Relaxed structures from a DFT study of N on P's site in free-standing monolayer phosphorene

They can include metastable forms and reference structures, such as a clean host or a free molecule. Learned potentials proposed many of the starting structures, and made any amorphous part.

A slab (NP143, charge -1, net moment 1 μB), relaxed in r2SCAN+rVV10:
144
Lattice="19.7268 0 0 0 27.5215 0 0 0 18" pbc="T T F"
P 1.633 2.728 7.785
P 18.095 2.728 7.783
P 0.001 4.214 7.816
P 4.912 2.685 7.936
P 14.817 2.685 7.931
P 3.287 4.168 7.905
P 16.441 4.168 7.902
P 1.649 7.319 7.931
P 18.08 7.319 7.93
P 3.286 27.067 7.898
P 16.442 27.068 7.893
P 8.214 2.671 7.979
P 11.513 2.671 7.975
P 6.572 4.142 7.955
P 9.863 4.138 7.969
P 13.156 4.143 7.951
P 4.93 7.296 7.963
P 8.22 7.282 7.979
P 11.507 7.282 7.978
P 14.798 7.296 7.96
P 0.001 8.786 7.968
P 3.299 8.78 7.976
P 6.581 8.757 7.994
P 9.864 8.751 7.996
P 13.147 8.756 7.991
P 16.43 8.78 7.974
P 1.646 11.903 8.042
P 4.935 11.9 8.047
P 8.221 11.896 8.048
P 11.506 11.896 8.046
P 14.793 11.9 8.044
P 18.083 11.903 8.041
P 4.938 25.601 7.985
P 8.219 25.65 8.035
P 11.508 25.65 8.032
P 14.79 25.601 7.979
P 1.576 25.682 8.021
P 18.153 25.682 8.018
P 6.558 27.101 7.991
P 9.863 27.12 8.02
P 13.169 27.101 7.986
P 0.001 27.217 7.95
P 0.001 13.371 8.07
P 3.292 13.369 8.073
P 6.579 13.367 8.074
P 9.864 13.365 8.073
P 13.148 13.367 8.071
P 16.437 13.369 8.071
P 1.645 16.482 8.113
P 4.933 16.484 8.114
P 8.22 16.487 8.113
P 11.506 16.486 8.112
P 14.794 16.484 8.111
P 18.083 16.483 8.111
P 0.001 17.949 8.119
P 3.289 17.951 8.12
P 6.576 17.953 8.12
P 9.863 17.955 8.121
P 13.151 17.953 8.117
P 16.439 17.951 8.117
P 1.642 21.062 8.099
P 4.926 21.072 8.105
P 8.221 21.062 8.106
P 11.506 21.063 8.104
P 14.802 21.072 8.1
P 18.087 21.061 8.098
P 0.001 22.531 8.086
P 3.278 22.537 8.081
P 6.578 22.531 8.087
P 9.863 22.533 8.084
P 13.15 22.53 8.082
P 16.451 22.536 8.076
N 0 0.725 9.432
P 1.394 1.751 9.814
P 18.333 1.751 9.811
P 16.552 0.379 9.948
P 0 4.973 9.947
P 3.176 0.38 9.953
P 4.822 1.887 10.037
P 14.905 1.886 10.031
P 3.264 4.968 10.012
P 6.562 4.969 10.049
P 13.166 4.968 10.046
P 16.464 4.968 10.009
P 1.633 6.446 10.005
P 4.914 6.433 10.047
P 14.814 6.433 10.044
P 18.095 6.446 10.004
P 6.508 0.424 10.083
P 9.865 0.423 10.111
P 13.22 0.424 10.077
P 8.187 1.883 10.087
P 11.542 1.883 10.083
P 9.865 4.968 10.062
P 8.214 6.433 10.066
P 11.515 6.433 10.065
P 0 9.563 10.083
P 3.288 9.563 10.089
P 6.575 9.558 10.101
P 9.864 9.557 10.101
P 13.153 9.558 10.098
P 16.439 9.562 10.086
P 1.644 11.031 10.118
P 4.934 11.03 10.125
P 8.221 11.025 10.126
P 11.508 11.025 10.125
P 14.794 11.029 10.121
P 18.083 11.031 10.117
P 1.627 24.885 10.133
P 4.922 24.866 10.113
P 8.216 24.86 10.145
P 11.513 24.86 10.142
P 14.806 24.867 10.106
P 18.1 24.885 10.13
P 0 14.165 10.179
P 3.29 14.165 10.181
P 6.578 14.166 10.182
P 9.864 14.167 10.181
P 13.15 14.165 10.179
P 16.437 14.165 10.179
P 1.645 15.634 10.199
P 4.934 15.636 10.201
P 8.22 15.637 10.2
P 11.508 15.637 10.199
P 14.794 15.636 10.198
P 18.082 15.635 10.197
P 0 18.783 10.212
P 3.288 18.782 10.214
P 6.573 18.787 10.214
P 9.864 18.783 10.217
P 13.155 18.787 10.211
P 16.439 18.782 10.21
P 1.644 20.252 10.202
P 4.928 20.257 10.207
P 8.22 20.254 10.209
P 11.508 20.254 10.207
P 14.799 20.257 10.203
P 18.082 20.252 10.201
P 0 23.401 10.162
P 3.271 23.409 10.155
P 6.567 23.395 10.166
P 9.864 23.392 10.167
P 13.162 23.395 10.161
P 16.456 23.409 10.15

A slab (NP143, charge -1, net moment 1 μB), relaxed in r2SCAN+rVV10:
144
Lattice="19.7268 0 0 0 27.5215 0 0 0 18" pbc="T T F"
P 16.402 26.995 7.837
P 14.834 2.713 7.92
P 18.108 2.703 7.888
P 14.744 25.545 7.918
P 18.09 25.563 7.907
P 13.14 27.058 7.926
P 4.954 2.715 8.006
P 8.242 2.715 7.988
P 11.534 2.712 7.953
P 0.029 4.16 7.968
P 3.322 4.198 7.975
P 6.597 4.181 8.002
P 9.889 4.181 7.98
P 13.183 4.178 7.966
P 16.485 4.171 7.963
P 1.661 7.288 8.007
P 4.954 7.303 8.011
P 8.239 7.306 8.006
P 11.529 7.299 8.008
P 14.819 7.29 8.007
P 18.099 7.29 7.999
P 0.016 8.758 8.024
P 3.301 8.763 8.025
P 6.596 8.778 8.02
P 9.887 8.771 8.023
P 13.177 8.761 8.025
P 16.458 8.762 8.021
P 1.649 11.881 8.045
P 4.936 11.883 8.046
P 8.226 11.886 8.046
P 11.516 11.887 8.045
P 14.803 11.885 8.044
P 18.09 11.882 8.043
P 11.478 21.026 8.048
P 14.78 21.031 8.044
P 18.079 21.054 8.048
P 9.84 22.505 8.034
P 13.125 22.49 8.019
P 16.42 22.507 8.022
P 19.717 22.534 8.04
P 8.186 25.635 8.009
P 11.475 25.615 7.979
P 4.877 25.68 8.044
P 6.553 27.117 8.011
P 9.843 27.093 7.979
P 19.623 27.186 8.004
P 1.689 2.708 8.072
P 0.006 13.352 8.056
P 3.291 13.351 8.057
P 6.579 13.353 8.057
P 9.87 13.355 8.055
P 13.159 13.355 8.055
P 16.447 13.353 8.055
P 1.638 16.472 8.07
P 4.922 16.469 8.071
P 8.207 16.467 8.069
P 11.498 16.466 8.067
P 14.791 16.468 8.065
P 18.08 16.47 8.066
P 3.28 17.941 8.071
P 6.564 17.938 8.07
P 9.852 17.934 8.068
P 13.143 17.934 8.064
P 16.434 17.938 8.062
P 19.722 17.941 8.066
P 8.186 21.05 8.06
P 1.634 21.066 8.063
P 4.9 21.073 8.072
P 3.262 22.55 8.063
P 6.55 22.53 8.054
P 1.565 25.726 8.064
P 3.236 27.158 8.058
N 19.504 0.467 9.47
P 16.474 0.315 9.895
P 18.325 1.572 9.869
P 13.2 0.395 10.002
P 14.882 1.827 9.978
P 11.555 1.863 10.028
P 14.767 24.819 10.042
P 18.05 24.853 10.034
P 6.594 0.44 10.086
P 9.892 0.415 10.058
P 3.265 0.483 10.133
P 4.946 1.904 10.103
P 8.254 1.889 10.072
P 0.009 4.964 10.066
P 3.316 4.987 10.072
P 6.598 5.004 10.089
P 9.889 4.991 10.073
P 13.18 4.973 10.064
P 16.471 4.958 10.072
P 1.655 6.438 10.086
P 11.54 6.449 10.085
P 14.829 6.434 10.086
P 18.101 6.441 10.082
P 4.951 6.472 10.093
P 8.248 6.465 10.087
P 0.011 9.568 10.121
P 3.298 9.571 10.12
P 6.591 9.578 10.116
P 9.879 9.578 10.117
P 13.167 9.574 10.118
P 16.452 9.57 10.118
P 1.653 11.04 10.128
P 4.941 11.042 10.128
P 8.234 11.048 10.129
P 11.524 11.046 10.127
P 14.81 11.043 10.126
P 18.095 11.04 10.126
P -0.001 14.168 10.149
P 3.286 14.167 10.15
P 6.573 14.166 10.15
P 9.863 14.169 10.148
P 13.153 14.17 10.148
P 16.441 14.169 10.148
P 16.431 18.77 10.148
P 11.491 20.228 10.145
P 14.781 20.234 10.142
P 18.071 20.245 10.144
P 13.13 23.346 10.092
P 3.246 23.403 10.143
P 6.544 23.379 10.131
P 9.842 23.358 10.11
P 16.42 23.364 10.093
P 19.695 23.388 10.115
P 8.202 24.833 10.105
P 11.491 24.819 10.079
P 1.596 24.88 10.136
P 4.904 24.858 10.132
P 1.686 2 10.163
P 1.642 15.638 10.156
P 4.929 15.637 10.157
P 8.216 15.637 10.155
P 11.507 15.639 10.153
P 14.796 15.64 10.152
P 18.083 15.64 10.154
P 3.273 18.772 10.159
P 6.556 18.769 10.157
P 9.845 18.761 10.155
P 13.139 18.76 10.151
P 19.715 18.775 10.153
P 1.631 20.245 10.154
P 4.914 20.243 10.159
P 8.202 20.235 10.152

A slab (NP143, charge -2), relaxed in r2SCAN+rVV10:
144
Lattice="19.7268 0 0 0 27.5215 0 0 0 18" pbc="T T F"
P 0.001 26.962 7.732
P 1.613 25.538 7.878
P 18.115 25.537 7.877
P 3.21 27.073 7.931
P 16.518 27.072 7.93
P 1.602 2.798 7.988
P 18.126 2.799 7.988
P 0.001 4.307 8.019
P 1.642 21.033 8.024
P 4.924 21.04 8.043
P 14.804 21.04 8.043
P 18.086 21.033 8.023
P 0.001 22.496 7.951
P 3.278 22.509 7.994
P 6.57 22.509 8.02
P 9.864 22.512 8.023
P 13.158 22.509 8.02
P 16.45 22.509 7.994
P 4.904 25.646 7.976
P 14.824 25.645 7.975
P 8.209 25.669 8.013
P 11.519 25.669 8.013
P 6.543 27.119 8.019
P 9.864 27.134 8.039
P 13.185 27.118 8.018
P 4.89 2.725 8.055
P 8.208 2.704 8.094
P 11.52 2.705 8.093
P 14.839 2.726 8.053
P 3.279 4.225 8.074
P 6.56 4.168 8.107
P 9.864 4.164 8.119
P 13.168 4.169 8.107
P 16.45 4.226 8.074
P 1.645 7.321 8.114
P 4.931 7.315 8.136
P 14.797 7.314 8.136
P 18.083 7.321 8.114
P 1.641 16.456 8.122
P 4.926 16.457 8.129
P 8.219 16.454 8.132
P 11.509 16.454 8.132
P 14.802 16.457 8.128
P 18.087 16.456 8.122
P 0.001 17.926 8.077
P 3.283 17.926 8.091
P 6.574 17.922 8.102
P 9.864 17.921 8.106
P 13.154 17.922 8.101
P 16.445 17.926 8.091
P 8.218 21.043 8.05
P 11.51 21.043 8.05
P 8.218 7.302 8.151
P 11.51 7.302 8.151
P 0.001 8.787 8.156
P 3.29 8.787 8.156
P 6.579 8.776 8.166
P 9.864 8.767 8.173
P 13.149 8.776 8.166
P 16.439 8.787 8.156
P 1.642 11.88 8.165
P 4.93 11.883 8.172
P 8.22 11.883 8.177
P 11.509 11.883 8.177
P 14.798 11.883 8.172
P 18.087 11.88 8.165
P 3.284 13.349 8.163
P 6.574 13.35 8.169
P 9.864 13.35 8.172
P 13.154 13.35 8.169
P 16.444 13.349 8.163
P 0.001 13.351 8.158
P 3.082 0.407 10.002
P 16.646 0.408 10
P 1.624 24.836 10.041
P 18.104 24.836 10.041
P 6.495 0.391 10.114
P 9.864 0.392 10.139
P 13.234 0.391 10.113
P 4.791 1.818 10.103
P 14.938 1.819 10.101
P 1.469 2.057 10.141
P 18.259 2.056 10.141
P 4.927 20.256 10.149
P 14.801 20.256 10.149
P 0.001 23.359 10.056
P 3.264 23.354 10.082
P 6.557 23.372 10.091
P 9.864 23.37 10.096
P 13.171 23.372 10.09
P 16.464 23.353 10.082
P 4.901 24.83 10.064
P 8.21 24.83 10.091
P 11.518 24.83 10.09
P 14.827 24.83 10.064
P 8.178 1.844 10.161
P 11.551 1.844 10.16
P 0.001 5.012 10.181
P 3.274 4.984 10.197
P 6.558 4.978 10.201
P 9.864 4.973 10.21
P 13.17 4.978 10.201
P 16.454 4.984 10.196
P 8.213 6.438 10.224
P 11.515 6.437 10.224
P 1.648 6.472 10.207
P 4.92 6.455 10.211
P 14.809 6.454 10.211
P 18.08 6.472 10.207
P 0.001 14.194 10.249
P 3.283 14.194 10.249
P 6.571 14.194 10.25
P 13.157 14.194 10.25
P 16.445 14.194 10.249
P 1.641 15.667 10.235
P 4.927 15.664 10.233
P 8.218 15.662 10.233
P 11.51 15.662 10.233
P 14.801 15.664 10.232
P 18.087 15.667 10.235
P 0.001 18.792 10.165
P 3.279 18.79 10.171
P 6.57 18.786 10.174
P 9.864 18.784 10.177
P 13.158 18.785 10.174
P 16.449 18.79 10.17
P 1.639 20.263 10.154
P 8.218 20.251 10.151
P 11.511 20.251 10.151
P 18.089 20.263 10.154
N 0.001 1.377 10.256
P 0.001 9.584 10.268
P 3.286 9.586 10.26
P 6.574 9.587 10.261
P 9.864 9.587 10.264
P 13.154 9.587 10.261
P 16.442 9.586 10.26
P 1.642 11.057 10.263
P 4.929 11.057 10.263
P 8.219 11.057 10.265
P 11.509 11.057 10.265
P 14.799 11.057 10.263
P 18.086 11.057 10.263
P 9.864 14.193 10.252

A slab (NP143, charge -2), relaxed in r2SCAN+rVV10:
144
Lattice="19.7268 0 0 0 27.5215 0 0 0 18" pbc="T T F"
P 16.391 26.934 7.737
P 18.025 25.428 7.76
P 14.71 25.513 7.839
P 8.253 2.732 7.947
P 11.549 2.723 7.899
P 14.858 2.71 7.879
P 18.163 2.691 7.919
P 9.904 4.193 7.933
P 13.208 4.179 7.93
P 3.358 4.286 7.925
P 11.444 25.601 7.918
P 13.115 27.034 7.852
P 9.815 27.083 7.926
P 19.572 27.063 7.879
P 4.948 2.75 7.968
P 16.528 4.143 7.965
P 0.048 4.185 7.978
P 6.605 4.192 7.971
P 1.681 7.275 8.01
P 4.987 7.329 7.975
P 8.253 7.339 7.963
P 11.547 7.314 7.98
P 14.839 7.292 7.99
P 18.113 7.284 7.995
P 0.034 8.747 8.022
P 3.312 8.765 8.007
P 6.623 8.829 7.986
P 9.908 8.79 8.001
P 13.2 8.767 8.008
P 16.478 8.762 8.013
P 1.654 11.875 8.034
P 4.942 11.882 8.032
P 8.236 11.891 8.035
P 11.523 11.894 8.032
P 14.81 11.888 8.034
P 18.097 11.878 8.034
P 0.012 13.347 8.048
P 3.295 13.348 8.049
P 6.584 13.354 8.049
P 9.877 13.363 8.048
P 13.167 13.36 8.047
P 16.456 13.351 8.048
P 13.134 17.924 8.046
P 16.429 17.929 8.039
P 19.718 17.934 8.045
P 8.161 21.041 8.04
P 11.451 21.002 8.019
P 14.752 20.992 8.005
P 18.062 21.031 8
P 1.63 21.054 8.029
P 3.253 22.546 8.034
P 6.529 22.527 8.028
P 9.818 22.488 7.998
P 13.103 22.459 7.965
P 16.39 22.472 7.956
P 19.703 22.512 7.982
P 8.151 25.632 7.964
P 1.58 25.679 7.988
P 4.821 25.744 8.047
P 6.532 27.134 7.976
P 1.635 16.465 8.058
P 4.916 16.461 8.064
P 8.199 16.457 8.063
P 11.49 16.457 8.057
P 14.785 16.46 8.051
P 18.077 16.463 8.051
P 3.276 17.934 8.058
P 6.557 17.929 8.06
P 9.842 17.924 8.054
P 4.885 21.066 8.054
P 3.165 27.206 8.099
P 1.728 2.77 8.156
N 19.422 0.251 9.339
P 16.482 0.269 9.798
P 13.192 0.371 9.924
P 18.425 1.436 9.85
P 14.897 1.767 9.907
P 18.018 24.826 9.915
P 9.886 0.417 10
P 6.588 0.469 10.034
P 11.56 1.847 9.962
P 8.262 1.9 10.025
P 3.352 4.972 10.048
P 9.898 5.003 10.024
P 13.193 4.968 10.03
P 11.557 6.449 10.05
P 4.965 6.499 10.048
P 8.262 6.48 10.038
P 13.108 23.334 10.029
P 16.392 23.339 10.022
P 19.668 23.373 10.049
P 11.473 24.81 10.019
P 14.746 24.801 9.968
P 4.925 1.915 10.066
P 0.023 4.969 10.074
P 6.609 5.029 10.053
P 16.485 4.95 10.068
P 1.689 6.432 10.091
P 14.842 6.426 10.066
P 18.11 6.442 10.081
P 0.023 9.561 10.117
P 3.314 9.563 10.106
P 6.61 9.588 10.093
P 9.892 9.586 10.1
P 13.18 9.576 10.103
P 16.463 9.57 10.111
P 1.666 11.031 10.118
P 4.95 11.042 10.114
P 11.538 11.049 10.112
P 14.822 11.045 10.116
P 18.108 11.035 10.118
P 8.251 11.061 10.118
P 0 14.166 10.142
P 3.285 14.162 10.144
P 6.573 14.161 10.144
P 9.866 14.168 10.142
P 13.155 14.172 10.141
P 16.443 14.171 10.14
P 1.642 15.636 10.147
P 11.508 15.642 10.147
P 14.798 15.642 10.142
P 18.085 15.64 10.142
P 13.123 18.749 10.132
P 3.26 18.773 10.143
P 6.543 18.766 10.145
P 9.829 18.757 10.139
P 16.421 18.769 10.122
P 19.704 18.779 10.127
P 1.62 20.249 10.126
P 4.903 20.243 10.144
P 8.188 20.232 10.135
P 11.477 20.221 10.121
P 14.763 20.226 10.111
P 18.057 20.248 10.106
P 3.224 23.411 10.111
P 6.516 23.393 10.099
P 9.817 23.359 10.065
P 8.18 24.838 10.061
P 1.562 24.876 10.069
P 4.875 24.877 10.116
P 3.186 0.59 10.182
P 4.927 15.632 10.151
P 8.215 15.633 10.15
P 1.761 2.253 10.263

A slab (NP143, charge -2), relaxed in r2SCAN+rVV10:
144
Lattice="19.7268 0 0 0 27.5215 0 0 0 18" pbc="T T F"
P 1.633 2.747 7.813
P 18.095 2.747 7.813
P 0.001 4.232 7.867
P 4.94 25.622 7.928
P 14.788 25.622 7.928
P 3.288 27.09 7.867
P 16.44 27.09 7.868
P 0.001 27.239 7.924
P 4.914 2.705 7.964
P 8.216 2.69 8.009
P 11.512 2.69 8.009
P 14.814 2.704 7.964
P 3.288 4.184 7.953
P 6.574 4.159 8.007
P 9.864 4.156 8.025
P 13.154 4.159 8.008
P 16.44 4.184 7.953
P 1.649 7.319 8.007
P 4.932 7.297 8.039
P 14.795 7.297 8.039
P 18.079 7.319 8.007
P 0.001 8.784 8.038
P 3.299 8.778 8.046
P 16.428 8.778 8.046
P 0.001 17.935 8.045
P 3.29 17.937 8.047
P 6.578 17.939 8.048
P 13.15 17.939 8.048
P 16.438 17.937 8.047
P 1.642 21.065 8.004
P 4.927 21.076 8.009
P 8.222 21.066 8.013
P 11.506 21.066 8.013
P 14.801 21.076 8.009
P 18.086 21.065 8.004
P 0.001 22.536 7.995
P 3.278 22.541 7.988
P 6.579 22.534 7.996
P 9.864 22.538 7.996
P 13.149 22.534 7.996
P 16.45 22.541 7.988
P 1.577 25.704 7.964
P 8.221 25.668 7.981
P 11.507 25.668 7.981
P 18.151 25.703 7.964
P 6.561 27.119 7.959
P 9.864 27.139 7.992
P 13.167 27.119 7.959
P 8.221 7.283 8.056
P 11.507 7.283 8.056
P 6.582 8.756 8.067
P 9.864 8.751 8.071
P 13.146 8.756 8.067
P 1.646 11.887 8.076
P 4.937 11.884 8.082
P 8.222 11.88 8.087
P 11.506 11.88 8.087
P 14.791 11.884 8.082
P 18.082 11.887 8.076
P 6.581 13.35 8.085
P 9.864 13.348 8.087
P 13.147 13.35 8.085
P 0.001 13.354 8.077
P 3.293 13.352 8.08
P 16.435 13.352 8.08
P 1.646 16.469 8.061
P 4.935 16.471 8.063
P 8.222 16.472 8.066
P 11.506 16.472 8.066
P 14.793 16.471 8.063
P 18.082 16.469 8.061
P 9.864 17.942 8.052
N 0.001 0.718 9.43
P 1.397 1.736 9.827
P 18.332 1.736 9.827
P 3.178 0.364 9.942
P 16.55 0.363 9.943
P 0.001 4.966 10.013
P 6.508 0.406 10.074
P 9.864 0.404 10.107
P 13.219 0.406 10.074
P 4.824 1.868 10.057
P 8.186 1.863 10.109
P 11.542 1.863 10.109
P 14.904 1.868 10.057
P 3.265 4.96 10.076
P 6.563 4.962 10.119
P 9.864 4.961 10.136
P 13.165 4.962 10.119
P 16.463 4.96 10.076
P 1.634 6.439 10.084
P 4.914 6.426 10.126
P 8.214 6.427 10.149
P 11.514 6.427 10.149
P 14.814 6.426 10.126
P 18.094 6.439 10.084
P 0.001 18.794 10.134
P 3.289 18.792 10.137
P 6.573 18.798 10.139
P 9.864 18.794 10.146
P 13.155 18.798 10.139
P 16.438 18.792 10.137
P 1.645 20.26 10.115
P 4.928 20.266 10.12
P 8.22 20.262 10.126
P 11.508 20.262 10.126
P 14.799 20.266 10.12
P 18.083 20.26 10.115
P 0.001 23.393 10.083
P 3.272 23.399 10.075
P 6.566 23.385 10.089
P 9.864 23.381 10.094
P 13.161 23.385 10.089
P 16.456 23.399 10.076
P 8.216 24.848 10.088
P 11.512 24.848 10.088
P 1.629 24.874 10.07
P 4.923 24.856 10.05
P 14.805 24.856 10.05
P 18.099 24.874 10.071
P 0.001 9.576 10.152
P 3.289 9.576 10.159
P 6.575 9.571 10.175
P 9.864 9.571 10.18
P 13.153 9.571 10.175
P 16.439 9.576 10.159
P 1.645 11.045 10.171
P 4.934 11.044 10.18
P 8.22 11.039 10.187
P 11.508 11.039 10.187
P 14.794 11.044 10.18
P 18.083 11.045 10.171
P 0.001 14.188 10.176
P 3.29 14.188 10.179
P 6.577 14.189 10.184
P 9.864 14.191 10.187
P 13.151 14.189 10.184
P 16.437 14.189 10.179
P 1.645 15.656 10.169
P 4.934 15.658 10.172
P 8.22 15.659 10.176
P 11.508 15.659 10.176
P 14.794 15.658 10.172
P 18.082 15.656 10.169

A slab (NP143), relaxed in rev-vdW-DF2:
144
Lattice="19.8523 0 0 0 27.2467 0 0 0 18" pbc="T T F"
P 1.645 2.699 7.789
P 18.207 2.699 7.789
P 0 4.205 7.848
P 4.938 2.645 7.948
P 14.914 2.645 7.948
P 3.309 4.16 7.934
P 16.544 4.16 7.934
P 3.304 26.82 7.877
P 16.548 26.82 7.877
P 0 26.964 7.93
P 8.265 2.629 7.992
P 11.587 2.629 7.992
P 6.611 4.126 7.981
P 9.926 4.121 7.997
P 13.241 4.126 7.981
P 1.659 7.226 7.972
P 4.959 7.198 8.008
P 8.271 7.184 8.023
P 11.581 7.184 8.023
P 14.893 7.198 8.008
P 18.194 7.226 7.972
P 0 8.716 8.012
P 3.32 8.71 8.019
P 6.62 8.682 8.038
P 9.926 8.677 8.041
P 13.232 8.682 8.038
P 16.532 8.71 8.019
P 0 22.32 8.036
P 3.296 22.329 8.034
P 6.617 22.326 8.036
P 9.926 22.327 8.036
P 13.235 22.326 8.036
P 16.557 22.329 8.034
P 4.968 25.331 7.952
P 14.884 25.331 7.952
P 1.587 25.404 7.99
P 8.27 25.382 8.002
P 11.583 25.382 8.002
P 18.265 25.404 7.99
P 6.598 26.859 7.972
P 9.926 26.876 8.002
P 13.255 26.859 7.972
P 4.966 11.747 8.069
P 8.273 11.743 8.072
P 11.58 11.743 8.072
P 14.886 11.747 8.069
P 1.656 11.751 8.064
P 18.196 11.751 8.064
P 0 13.243 8.079
P 3.312 13.241 8.08
P 6.621 13.239 8.082
P 9.926 13.236 8.083
P 13.232 13.239 8.082
P 16.54 13.241 8.08
P 1.655 16.286 8.086
P 4.965 16.287 8.087
P 8.272 16.291 8.088
P 11.581 16.291 8.088
P 14.888 16.287 8.087
P 18.197 16.286 8.086
P 0 17.778 8.082
P 3.309 17.779 8.082
P 6.616 17.783 8.081
P 9.926 17.784 8.083
P 13.236 17.783 8.081
P 16.543 17.779 8.082
P 1.652 20.826 8.05
P 4.955 20.841 8.055
P 8.272 20.832 8.055
P 11.581 20.832 8.055
P 14.897 20.841 8.055
P 18.2 20.826 8.05
N 0 0.707 9.443
P 1.4 1.737 9.839
P 18.452 1.737 9.839
P 3.193 0.341 9.972
P 16.659 0.341 9.972
P 0 4.899 10.014
P 6.548 0.386 10.1
P 9.926 0.385 10.13
P 13.304 0.386 10.1
P 4.851 1.874 10.069
P 8.238 1.87 10.119
P 11.615 1.87 10.119
P 15.001 1.874 10.069
P 3.28 4.891 10.077
P 6.602 4.886 10.111
P 9.926 4.885 10.125
P 13.25 4.886 10.111
P 16.572 4.891 10.077
P 1.641 6.398 10.076
P 4.944 6.377 10.12
P 8.265 6.376 10.137
P 11.587 6.376 10.137
P 14.908 6.377 10.12
P 18.211 6.398 10.076
P 0 23.133 10.146
P 6.607 23.135 10.147
P 9.926 23.134 10.15
P 13.245 23.135 10.147
P 3.289 23.151 10.142
P 16.563 23.151 10.142
P 1.632 24.648 10.129
P 4.952 24.631 10.101
P 8.267 24.626 10.134
P 11.585 24.626 10.134
P 14.901 24.631 10.101
P 18.221 24.648 10.129
P 3.308 9.449 10.158
P 6.616 9.444 10.17
P 9.926 9.442 10.171
P 13.236 9.444 10.17
P 16.544 9.449 10.158
P 0 9.45 10.154
P 1.654 10.944 10.178
P 4.964 10.941 10.184
P 8.272 10.936 10.186
P 11.58 10.936 10.186
P 14.888 10.941 10.184
P 18.198 10.944 10.178
P 0 14.011 10.208
P 3.31 14.011 10.208
P 6.619 14.013 10.209
P 9.926 14.014 10.209
P 13.233 14.013 10.209
P 16.542 14.011 10.208
P 1.655 15.505 10.211
P 4.964 15.507 10.211
P 8.272 15.509 10.211
P 11.58 15.509 10.211
P 14.888 15.507 10.211
P 18.197 15.505 10.211
P 0 18.575 10.2
P 3.309 18.576 10.2
P 6.615 18.583 10.198
P 9.926 18.579 10.202
P 13.238 18.583 10.198
P 16.543 18.576 10.2
P 1.654 20.069 10.183
P 4.959 20.076 10.186
P 8.271 20.074 10.187
P 11.581 20.074 10.187
P 14.894 20.076 10.186
P 18.198 20.069 10.183
